Relaxed point defects in Ti3Sc2Si4 (Pnma)

Each is one defect in a periodic cell, named by the atoms that it adds and removes. Nearby atoms may have rearranged, and its site needn't be the most stable one. Unless it was free, the lattice is the bulk crystal's, which may come from another functional.

One Sc vacancy (Sc15Si32Ti24), relaxed in LDA:
71
Lattice="-6.5724 0 6.7073 13.1447 0 0 0 12.7762 0" pbc="T T T"
Ti 1.05 3.204 0.051
Ti 7.624 3.187 0.057
Si 1.051 0.53 0.223
Si 1.075 5.882 0.247
Si 7.65 5.865 0.245
Si 7.65 0.513 0.258
Si 3.511 3.208 0.777
Si 10.086 3.186 0.782
Si 1.354 9.595 0.902
Si 7.921 9.592 0.919
Ti 5.466 1.624 1.144
Sc 9.912 11.561 1.144
Ti -1.072 1.623 1.177
Ti -1.084 4.756 1.159
Ti 5.502 4.754 1.177
Sc 3.311 7.607 1.165
Sc 9.881 7.603 1.17
Sc 3.324 11.58 1.172
Ti 2.214 1.62 2.182
Ti 8.758 1.607 2.231
Ti 2.196 4.77 2.192
Ti 8.755 4.752 2.202
Sc 0.033 7.605 2.178
Sc 6.6 7.602 2.179
Sc 0.027 11.561 2.179
Sc 6.616 11.593 2.22
Si -1.926 9.575 2.432
Si 4.646 9.584 2.425
Si 0.231 3.194 2.581
Si 6.78 3.168 2.597
Si -2.18 0.505 3.11
Si -2.213 5.866 3.105
Si 4.355 5.878 3.105
Si 4.422 0.533 3.17
Ti -2.245 3.183 3.308
Ti 4.338 3.193 3.307
Ti 2.23 9.59 3.392
Ti 8.801 9.577 3.396
Si 2.205 6.912 3.597
Si 8.777 6.904 3.593
Si 8.879 12.207 3.571
Si 2.218 12.267 3.582
Si -0.222 9.567 4.127
Si 6.343 9.59 4.129
Si 1.929 3.193 4.276
Si 8.48 3.215 4.285
Sc -0.028 1.212 4.534
Sc -0.032 5.176 4.523
Sc 6.53 5.194 4.526
Ti -2.21 8.008 4.519
Ti 4.366 8.018 4.514
Ti -2.172 11.138 4.52
Ti 4.336 11.125 4.514
Sc -3.319 1.213 5.522
Sc 3.258 1.211 5.543
Sc -3.32 5.185 5.538
Sc 3.259 5.167 5.541
Ti 7.652 8.017 5.538
Ti 1.08 11.15 5.529
Ti 7.661 11.191 5.508
Ti 1.08 8.006 5.554
Si 5.236 3.14 5.771
Si -1.362 3.2 5.787
Si -3.521 9.593 5.921
Si 3.046 9.572 5.931
Si 5.487 12.288 6.429
Si -1.083 6.903 6.466
Si 5.489 6.913 6.468
Si -1.063 12.249 6.473
Ti 5.517 9.593 6.65
Ti -1.057 9.583 6.658

One Ti vacancy (Sc16Si32Ti23), relaxed in LDA:
71
Lattice="-6.5724 0 6.7073 13.1447 0 0 0 12.7762 0" pbc="T T T"
Ti 1.067 3.191 0.045
Ti 7.631 3.193 0.033
Si 1.077 0.517 0.249
Si 7.649 0.515 0.241
Si 1.082 5.86 0.237
Si 7.656 5.906 0.191
Si 3.522 3.223 0.794
Si 10.088 3.191 0.779
Si 1.338 9.583 0.913
Si 7.91 9.582 0.923
Ti 5.529 4.787 1.131
Ti -1.085 1.618 1.165
Ti 5.485 1.627 1.171
Ti -1.075 4.754 1.168
Sc 3.323 7.606 1.182
Sc 9.891 7.605 1.183
Sc 9.88 11.534 1.164
Sc 3.309 11.577 1.164
Ti 8.768 4.79 2.139
Sc 0.04 7.579 2.145
Ti 2.225 1.631 2.187
Ti 8.783 1.612 2.191
Ti 2.173 4.799 2.229
Sc 6.588 7.596 2.212
Sc 0.026 11.542 2.195
Sc 6.611 11.573 2.191
Si 4.634 9.6 2.436
Si -1.891 9.567 2.46
Si 0.236 3.184 2.575
Si 6.811 3.2 2.561
Si -2.203 0.501 3.117
Si 4.37 0.508 3.116
Si -2.205 5.873 3.106
Si 4.342 5.859 3.104
Ti -2.228 3.19 3.296
Ti 4.346 3.199 3.306
Ti 2.216 9.581 3.387
Ti 8.807 9.574 3.395
Si 8.762 6.887 3.604
Si 8.801 12.242 3.603
Si 2.188 12.271 3.599
Si 2.215 6.976 3.701
Si 6.341 9.606 4.134
Si -0.163 9.408 4.213
Si 1.934 3.181 4.271
Si 8.51 3.202 4.256
Sc -0.024 1.205 4.52
Sc 6.551 1.211 4.521
Sc -0.034 5.167 4.516
Sc 6.541 5.17 4.517
Ti -2.272 8.008 4.523
Ti 4.413 8.011 4.49
Ti -2.166 11.113 4.522
Ti 4.329 11.135 4.535
Sc -3.315 1.221 5.537
Sc 3.258 1.206 5.539
Sc -3.305 5.174 5.536
Sc 3.277 5.15 5.531
Ti 7.64 8.015 5.536
Ti 1.084 11.127 5.545
Ti 7.65 11.154 5.547
Si -1.356 3.189 5.787
Si 5.228 3.182 5.79
Si 3.006 9.533 5.901
Si -3.529 9.591 5.937
Si -1.069 6.941 6.446
Si 5.487 6.887 6.451
Si 5.495 12.244 6.47
Si -1.075 12.257 6.468
Ti -1.069 9.574 6.659
Ti 5.487 9.556 6.662

One Si vacancy (Sc16Si31Ti24), relaxed in LDA:
71
Lattice="-6.5724 0 6.7073 13.1447 0 0 0 12.7762 0" pbc="T T T"
Ti 7.646 3.19 0.047
Ti 1.065 3.236 0.061
Si 7.66 0.514 0.242
Si 1.084 5.883 0.242
Si 7.653 5.865 0.239
Si 3.527 3.184 0.767
Si 10.112 3.181 0.78
Si 1.355 9.598 0.932
Si 7.914 9.58 0.917
Ti -1.051 1.58 1.116
Ti 5.494 1.617 1.16
Ti -1.074 4.766 1.165
Ti 5.494 4.754 1.159
Sc 3.311 7.61 1.166
Sc 9.883 7.599 1.175
Sc 3.395 11.519 1.196
Sc 9.85 11.565 1.183
Ti 2.22 1.619 2.144
Ti 8.782 1.627 2.197
Ti 2.208 4.755 2.183
Ti 8.791 4.758 2.183
Sc 0.027 7.608 2.19
Sc 6.604 7.597 2.192
Sc -0.001 11.579 2.155
Sc 6.601 11.569 2.192
Si -1.945 9.589 2.439
Si 4.656 9.559 2.449
Si 0.237 3.155 2.542
Si 6.811 3.192 2.577
Si -2.201 0.528 3.098
Si 4.37 0.517 3.107
Si -2.201 5.874 3.112
Si 4.367 5.865 3.108
Ti -2.216 3.193 3.306
Ti 4.35 3.185 3.297
Ti 2.231 9.57 3.409
Ti 8.79 9.594 3.409
Si 2.212 6.903 3.593
Si 8.776 6.905 3.604
Si 2.185 12.261 3.556
Si 8.767 12.259 3.64
Si -0.241 9.587 4.131
Si 1.933 3.178 4.249
Si 6.344 9.611 4.162
Si 8.51 3.197 4.278
Sc -0.013 1.194 4.5
Sc 6.537 1.212 4.546
Sc -0.021 5.167 4.512
Sc 6.548 5.186 4.52
Ti -2.22 8.025 4.524
Ti 4.373 8.012 4.518
Ti 4.327 11.141 4.507
Ti -2.209 11.162 4.523
Sc -3.291 1.227 5.524
Sc 3.254 1.208 5.521
Sc -3.301 5.184 5.537
Sc 3.259 5.165 5.536
Ti 1.07 8.01 5.538
Ti 7.648 8.025 5.547
Ti 1.088 11.151 5.527
Ti 7.617 11.212 5.623
Si -1.334 3.185 5.779
Si 5.231 3.19 5.784
Si -3.538 9.603 5.925
Si 3.047 9.571 5.937
Si 5.423 12.259 6.436
Si -1.084 6.902 6.464
Si 5.494 6.912 6.471
Si -1.06 12.261 6.457
Ti -1.065 9.582 6.66
Ti 5.515 9.599 6.675
